Relaxed structures from a DFT study of atomic H adsorbed on Rh(111) precovered with 11.9 F per nm²

They can include metastable forms and reference structures, such as a clean host or a free molecule. Learned potentials proposed many of the starting structures, and made any amorphous part.

A slab (F12HRh64), relaxed in rev-vdW-DF2 with the first 32 atoms held:
77
Lattice="10.7803 0 0 -5.3901 9.336 0 0 0 22.5" pbc="T T F"
Rh 0 1.556 6
Rh 2.695 1.556 6
Rh 5.39 1.556 6
Rh 8.085 1.556 6
Rh -1.347 3.89 6
Rh 1.347 3.89 6
Rh 4.043 3.89 6
Rh 6.738 3.89 6
Rh -2.695 6.224 6
Rh 0 6.224 6
Rh 2.695 6.224 6
Rh 5.39 6.224 6
Rh -4.043 8.558 6
Rh -1.348 8.558 6
Rh 1.348 8.558 6
Rh 4.043 8.558 6
Rh 1.347 0.778 8.2
Rh 4.043 0.778 8.2
Rh 6.738 0.778 8.2
Rh 9.433 0.778 8.2
Rh 0 3.112 8.2
Rh 2.695 3.112 8.2
Rh 5.39 3.112 8.2
Rh 8.085 3.112 8.2
Rh -1.347 5.446 8.2
Rh 1.347 5.446 8.2
Rh 4.043 5.446 8.2
Rh 6.738 5.446 8.2
Rh -2.695 7.78 8.2
Rh 0 7.78 8.2
Rh 2.695 7.78 8.2
Rh 5.39 7.78 8.2
Rh 4.052 2.324 10.339
Rh 1.345 7.008 10.334
Rh 2.69 0.003 10.425
Rh 5.38 0 10.372
Rh 1.346 2.34 10.364
Rh 6.755 2.347 10.408
Rh 9.43 2.336 10.382
Rh -2.689 4.666 10.388
Rh -0.016 4.679 10.384
Rh 2.687 4.671 10.382
Rh 5.392 4.664 10.45
Rh -4.039 7.005 10.385
Rh -1.356 7.013 10.357
Rh 4.067 6.994 10.425
Rh -5.377 9.326 10.394
Rh 2.701 9.335 10.425
Rh 0.024 1.555 12.504
Rh 2.708 1.583 12.517
Rh 5.401 1.553 12.509
Rh 3.998 3.833 12.544
Rh 1.309 3.92 12.508
Rh -2.663 6.228 12.497
Rh 0.001 6.231 12.501
Rh 1.335 8.55 12.502
Rh 8.077 1.508 12.565
Rh -1.29 3.933 12.567
Rh 6.714 3.883 12.583
Rh 2.65 6.235 12.561
Rh 5.396 6.169 12.616
Rh -4 8.606 12.578
Rh -1.372 8.597 12.566
Rh 3.998 8.569 12.56
H 3.969 5.388 13.414
F 8.132 3.065 14.057
F 0.023 7.826 14.054
F 5.417 7.804 14.07
F 8.429 0.168 14.19
F 3.046 2.89 14.156
F 0.122 4.248 14.185
F 6.09 4.932 14.25
F -2.696 8.952 14.201
F 0.117 1.494 14.397
F 5.484 1.481 14.411
F -2.343 6.2 14.372
F 2.297 6.461 14.444

A slab (F12HRh64), relaxed in rev-vdW-DF2 with the first 32 atoms held:
77
Lattice="10.7803 0 0 -5.3901 9.336 0 0 0 22.5" pbc="T T F"
Rh 0 1.556 6
Rh 2.695 1.556 6
Rh 5.39 1.556 6
Rh 8.085 1.556 6
Rh -1.347 3.89 6
Rh 1.347 3.89 6
Rh 4.043 3.89 6
Rh 6.738 3.89 6
Rh -2.695 6.224 6
Rh 0 6.224 6
Rh 2.695 6.224 6
Rh 5.39 6.224 6
Rh -4.043 8.558 6
Rh -1.348 8.558 6
Rh 1.348 8.558 6
Rh 4.043 8.558 6
Rh 1.347 0.778 8.2
Rh 4.043 0.778 8.2
Rh 6.738 0.778 8.2
Rh 9.433 0.778 8.2
Rh 0 3.112 8.2
Rh 2.695 3.112 8.2
Rh 5.39 3.112 8.2
Rh 8.085 3.112 8.2
Rh -1.347 5.446 8.2
Rh 1.347 5.446 8.2
Rh 4.043 5.446 8.2
Rh 6.738 5.446 8.2
Rh -2.695 7.78 8.2
Rh 0 7.78 8.2
Rh 2.695 7.78 8.2
Rh 5.39 7.78 8.2
Rh 4.062 2.319 10.348
Rh 1.334 7.008 10.344
Rh 0.001 0 10.415
Rh 2.72 0.006 10.416
Rh 8.065 0.005 10.377
Rh -1.342 2.347 10.412
Rh 1.348 2.345 10.358
Rh 6.737 2.343 10.4
Rh -0.001 4.685 10.356
Rh 2.69 4.664 10.375
Rh 5.382 4.655 10.428
Rh 8.08 4.672 10.419
Rh -4.029 7.006 10.408
Rh -1.337 7.002 10.359
Rh 4.032 6.977 10.394
Rh 0.009 9.327 10.422
Rh 2.722 1.572 12.514
Rh 5.405 1.559 12.542
Rh 8.087 1.57 12.535
Rh -1.379 3.877 12.544
Rh 1.347 3.886 12.477
Rh -2.729 6.212 12.539
Rh 0.002 6.233 12.498
Rh 2.696 6.206 12.543
Rh -4.104 8.575 12.549
Rh 4.035 8.558 12.508
Rh -0.013 1.515 12.561
Rh 4.048 3.835 12.575
Rh 6.721 3.883 12.566
Rh 5.401 6.231 12.583
Rh -1.34 8.61 12.556
Rh 1.404 8.601 12.561
H 3.992 5.37 13.455
F -0.025 3.065 14.066
F -1.582 5.344 14.107
F 1.46 5.536 14.111
F -2.689 7.909 14.067
F 0.017 7.946 14.079
F 0.621 0.379 14.208
F 3.024 2.836 14.158
F 2.864 8.187 14.155
F 5.334 1.429 14.432
F 8.248 1.589 14.423
F 6.7 3.948 14.454
F 5.635 6.616 14.455

A slab (F12HRh64), relaxed in rev-vdW-DF2 with the first 32 atoms held:
77
Lattice="10.7803 0 0 -5.3901 9.336 0 0 0 22.5" pbc="T T F"
Rh 0 1.556 6
Rh 2.695 1.556 6
Rh 5.39 1.556 6
Rh 8.085 1.556 6
Rh -1.347 3.89 6
Rh 1.347 3.89 6
Rh 4.043 3.89 6
Rh 6.738 3.89 6
Rh -2.695 6.224 6
Rh 0 6.224 6
Rh 2.695 6.224 6
Rh 5.39 6.224 6
Rh -4.043 8.558 6
Rh -1.348 8.558 6
Rh 1.348 8.558 6
Rh 4.043 8.558 6
Rh 1.347 0.778 8.2
Rh 4.043 0.778 8.2
Rh 6.738 0.778 8.2
Rh 9.433 0.778 8.2
Rh 0 3.112 8.2
Rh 2.695 3.112 8.2
Rh 5.39 3.112 8.2
Rh 8.085 3.112 8.2
Rh -1.347 5.446 8.2
Rh 1.347 5.446 8.2
Rh 4.043 5.446 8.2
Rh 6.738 5.446 8.2
Rh -2.695 7.78 8.2
Rh 0 7.78 8.2
Rh 2.695 7.78 8.2
Rh 5.39 7.78 8.2
Rh 5.381 -0.001 10.347
Rh 6.724 2.35 10.333
Rh 8.064 0.017 10.395
Rh 10.758 0.004 10.418
Rh 1.372 2.341 10.381
Rh 4.06 2.327 10.355
Rh 9.413 2.349 10.413
Rh -0.018 4.673 10.418
Rh 2.694 4.672 10.44
Rh 5.408 4.683 10.375
Rh 8.066 4.673 10.402
Rh -1.365 7.016 10.403
Rh 1.33 7.002 10.394
Rh 4.029 6.988 10.375
Rh 6.721 7.01 10.391
Rh -2.71 9.311 10.37
Rh 2.715 1.526 12.498
Rh 0.039 1.567 12.55
Rh 5.383 1.557 12.475
Rh 4.077 3.87 12.51
Rh -2.721 6.245 12.536
Rh 5.392 6.236 12.53
Rh 4.05 8.545 12.547
Rh -4.071 8.56 12.544
Rh 1.325 8.555 12.485
Rh 8.081 1.562 12.559
Rh 1.453 3.796 12.597
Rh -1.314 3.922 12.566
Rh 6.706 3.936 12.551
Rh 0.004 6.191 12.568
Rh 2.728 6.191 12.592
Rh -1.417 8.572 12.561
H 9.478 0.775 13.468
F 6.672 0.854 14.082
F 8.122 3.197 14.09
F 5.231 3.422 14.15
F -0.012 7.719 14.072
F 3.002 7.702 14.135
F 3.606 0.71 14.162
F 0.701 2.509 14.23
F -0.482 4.96 14.17
F 2.23 4.999 14.212
F 5.265 6.168 14.417
F -2.724 6.276 14.423
F -4.213 8.717 14.431

A slab (F12HRh64), relaxed in rev-vdW-DF2 with the first 32 atoms held:
77
Lattice="10.7803 0 0 -5.3901 9.336 0 0 0 22.5" pbc="T T F"
Rh 0 1.556 6
Rh 2.695 1.556 6
Rh 5.39 1.556 6
Rh 8.085 1.556 6
Rh -1.347 3.89 6
Rh 1.347 3.89 6
Rh 4.043 3.89 6
Rh 6.738 3.89 6
Rh -2.695 6.224 6
Rh 0 6.224 6
Rh 2.695 6.224 6
Rh 5.39 6.224 6
Rh -4.043 8.558 6
Rh -1.348 8.558 6
Rh 1.348 8.558 6
Rh 4.043 8.558 6
Rh 1.347 0.778 8.2
Rh 4.043 0.778 8.2
Rh 6.738 0.778 8.2
Rh 9.433 0.778 8.2
Rh 0 3.112 8.2
Rh 2.695 3.112 8.2
Rh 5.39 3.112 8.2
Rh 8.085 3.112 8.2
Rh -1.347 5.446 8.2
Rh 1.347 5.446 8.2
Rh 4.043 5.446 8.2
Rh 6.738 5.446 8.2
Rh -2.695 7.78 8.2
Rh 0 7.78 8.2
Rh 2.695 7.78 8.2
Rh 5.39 7.78 8.2
Rh 4.05 2.326 10.345
Rh 8.078 4.671 10.332
Rh 2.691 0.002 10.439
Rh -1.343 2.332 10.382
Rh 1.347 2.337 10.382
Rh 6.749 2.344 10.392
Rh -0.015 4.658 10.377
Rh 2.686 4.66 10.397
Rh -4.029 6.997 10.378
Rh -1.375 6.998 10.37
Rh 1.326 6.983 10.367
Rh 4.056 6.988 10.42
Rh -5.367 9.322 10.408
Rh -0.027 9.329 10.377
Rh 2.695 9.323 10.41
Rh 5.381 4.665 10.451
Rh 0.017 1.565 12.522
Rh 2.711 1.599 12.537
Rh 5.42 1.562 12.504
Rh -1.331 3.882 12.507
Rh 1.3 3.908 12.518
Rh 6.731 3.859 12.536
Rh -2.684 6.239 12.523
Rh 0.011 6.215 12.5
Rh 1.328 8.55 12.494
Rh 8.085 1.513 12.554
Rh 4.026 3.827 12.597
Rh 2.647 6.231 12.568
Rh 5.35 6.203 12.571
Rh -4.006 8.619 12.583
Rh -1.343 8.618 12.604
Rh 3.97 8.579 12.56
H 4.09 5.345 13.494
F 8.144 3.106 14.07
F 6.703 5.454 14.095
F -1.32 5.709 14.091
F 5.367 7.85 14.06
F 0.073 8.166 14.122
F 8.428 0.203 14.189
F 3.27 2.715 14.194
F -2.71 8.586 14.224
F 0.071 1.489 14.414
F 5.66 1.593 14.395
F 0.993 4.092 14.386
F 2.381 6.567 14.443

A slab (F12HRh64), relaxed in rev-vdW-DF2 with the first 32 atoms held:
77
Lattice="10.7803 0 0 -5.3901 9.336 0 0 0 22.5" pbc="T T F"
Rh 0 1.556 6
Rh 2.695 1.556 6
Rh 5.39 1.556 6
Rh 8.085 1.556 6
Rh -1.347 3.89 6
Rh 1.347 3.89 6
Rh 4.043 3.89 6
Rh 6.738 3.89 6
Rh -2.695 6.224 6
Rh 0 6.224 6
Rh 2.695 6.224 6
Rh 5.39 6.224 6
Rh -4.043 8.558 6
Rh -1.348 8.558 6
Rh 1.348 8.558 6
Rh 4.043 8.558 6
Rh 1.347 0.778 8.2
Rh 4.043 0.778 8.2
Rh 6.738 0.778 8.2
Rh 9.433 0.778 8.2
Rh 0 3.112 8.2
Rh 2.695 3.112 8.2
Rh 5.39 3.112 8.2
Rh 8.085 3.112 8.2
Rh -1.347 5.446 8.2
Rh 1.347 5.446 8.2
Rh 4.043 5.446 8.2
Rh 6.738 5.446 8.2
Rh -2.695 7.78 8.2
Rh 0 7.78 8.2
Rh 2.695 7.78 8.2
Rh 5.39 7.78 8.2
Rh 1.334 2.34 10.324
Rh 4.03 7.011 10.324
Rh 2.659 0.025 10.387
Rh 5.369 0.037 10.371
Rh 8.05 0.027 10.416
Rh 10.739 0.024 10.435
Rh 4.026 2.367 10.365
Rh 6.698 2.357 10.431
Rh 9.392 2.351 10.416
Rh -0.05 4.692 10.406
Rh 2.652 4.693 10.413
Rh 5.354 4.666 10.365
Rh 8.042 4.668 10.371
Rh -1.395 7.029 10.401
Rh 1.302 7.033 10.406
Rh 6.698 7.021 10.387
Rh 2.679 1.562 12.484
Rh -1.338 3.898 12.543
Rh 1.335 3.866 12.507
Rh 2.71 6.247 12.507
Rh 5.377 6.235 12.484
Rh -2.723 6.275 12.508
Rh 1.346 8.546 12.543
Rh -1.406 8.556 12.508
Rh 5.365 1.521 12.578
Rh 8.123 1.534 12.599
Rh 0.051 1.55 12.584
Rh 4.022 3.902 12.58
Rh 6.755 3.929 12.578
Rh 0.031 6.206 12.588
Rh 4.073 8.517 12.584
Rh -4.04 8.556 12.571
H 10.049 0.422 13.641
F 3.132 2.766 14.138
F 5.887 2.825 14.134
F 4.561 5.241 14.138
F 4.392 0.356 14.15
F 7.271 0.459 14.162
F 0.563 2.777 14.173
F 8.628 2.81 14.162
F -0.797 5.173 14.163
F 7.278 5.355 14.15
F 0.511 7.44 14.163
F 3.266 7.46 14.173
F -3.976 8.52 14.483
